Relaxed structures: Pm-3m Sc3InN(110) on I-42d AgInTe2(110)

2 cells of Sc3InN(110) on 1 of AgInTe2(110), with [1-11] along [1-11]; the film is strained by +3.2% and +0.8% in the plane and −0.9% along its normal. The learned potential PET-MAD placed the film on the substrate, for up to three pairs of terminations. DFT then relaxed up to 6 Å on each side of the interface, with the rest of the substrate held and the rest of the film rigid, and the same atoms of each slab alone.

The interface (10 Ag, 18 In, 8 N, 24 Sc and 20 Te atoms), relaxed in r2SCAN+rVV10:
80
Lattice="7.8335 0 0 -2.446 7.4418 0 0 0 48" pbc="T T F"
Te -1.247 6.55 7.008
Te 3.864 2.847 7.509
In 6.213 4.16 8.207
Ag 3.363 0.159 8.259
Ag -2.165 7.149 9.529
Te 0.016 2.611 9.838
In 2.587 3.719 9.831
Te 2.865 6.512 9.841
In 3.917 0 12.083
Te 3.99 2.807 12.102
Ag -1.223 3.721 12.083
Te -1.173 6.496 12.063
In 0 0 14.379
Te 0.073 2.807 14.36
Ag 2.694 3.721 14.379
Te 2.744 6.496 14.399
Ag 3.917 0 16.676
Te 3.967 2.775 16.657
In -1.223 3.721 16.676
Te -1.15 6.527 16.696
Ag 0 0 18.973
Te 0.05 2.775 18.993
In 2.694 3.721 18.973
Te 2.767 6.527 18.954
In 3.917 0 21.27
Te 3.99 2.807 21.29
Ag -1.223 3.721 21.27
Te -1.173 6.496 21.25
Te 0.073 2.807 23.547
In 0 0 23.567
Ag 2.694 3.721 23.567
Te 2.744 6.496 23.586
In 6.274 3.772 25.613
Ag 3.593 0.001 25.667
Te 3.753 2.738 25.976
Te -1.408 6.537 26.142
Te 0.109 2.575 27.576
Te 2.831 6.355 27.627
Sc 0.356 5.331 28.788
Sc 5.388 1.581 28.87
In 3.033 3.412 28.906
Ag -1.942 6.92 29.213
In 2.725 0.757 30.507
N 6.504 0.819 30.525
Sc 0.104 2.588 30.463
In 5.396 4.418 30.511
N 1.337 4.566 30.502
Sc 2.844 6.344 30.485
Sc 2.701 3.567 31.983
Sc 0.109 5.447 32.021
Sc 5.393 7.308 32.001
Sc 5.268 1.714 32.052
Sc 2.601 0.801 33.585
In 0.048 2.666 33.595
N 3.958 2.659 33.595
Sc 5.297 4.53 33.585
N -1.179 6.376 33.59
In 2.732 6.372 33.599
Sc 5.23 1.737 35.148
Sc 2.66 3.598 35.149
Sc 0.09 5.458 35.148
Sc 5.354 7.319 35.149
In 2.64 0.777 36.699
N 6.528 0.796 36.692
Sc 0.034 2.662 36.686
N 1.388 4.517 36.692
In 5.334 4.498 36.699
Sc 2.728 6.383 36.686
Sc 2.759 3.528 38.116
Sc -2.381 7.249 38.116
Sc 5.364 1.645 38.453
Sc 0.224 5.366 38.453
In 0.16 2.573 39.739
In 2.854 6.294 39.739
N 3.895 2.701 39.78
N -1.245 6.422 39.78
Sc 2.707 0.732 39.85
Sc 5.401 4.453 39.85
Sc 2.576 3.658 41.026
Sc 5.27 7.379 41.026

The strained slab of Pm-3m Sc3InN(110) alone (8 In, 8 N and 24 Sc atoms), relaxed in r2SCAN+rVV10:
40
Lattice="7.8335 0 0 -2.446 7.4418 0 0 0 25.6" pbc="T T F"
Sc 5.163 1.79 6.83
Sc 0.023 5.511 6.83
In 2.653 0.771 8.141
N 6.421 0.879 8.145
Sc 0.07 2.641 8.123
In 5.347 4.492 8.141
N 1.282 4.599 8.145
Sc 2.764 6.362 8.123
Sc 2.73 3.552 9.498
Sc 5.423 7.273 9.499
Sc 5.263 1.718 9.792
Sc 0.123 5.439 9.792
Sc 2.565 0.835 11.246
In 0.023 2.675 11.237
N 3.916 2.693 11.241
Sc 5.259 4.556 11.247
N -1.224 6.414 11.241
In 2.717 6.396 11.237
Sc 5.186 1.773 12.803
Sc 2.616 3.635 12.803
Sc 0.046 5.494 12.803
Sc 5.309 7.356 12.803
N 6.483 0.833 14.347
Sc -0.011 2.698 14.341
N 1.343 4.554 14.347
Sc 2.683 6.419 14.341
In 2.596 0.813 14.354
In 5.29 4.534 14.354
Sc 2.715 3.564 15.771
Sc 5.408 7.285 15.771
Sc 5.319 1.681 16.108
Sc 0.18 5.402 16.108
In 0.115 2.609 17.393
N 3.851 2.737 17.434
In 2.809 6.33 17.393
N -1.289 6.458 17.434
Sc 2.662 0.768 17.505
Sc 5.356 4.489 17.505
Sc 2.532 3.694 18.681
Sc 5.225 7.415 18.681
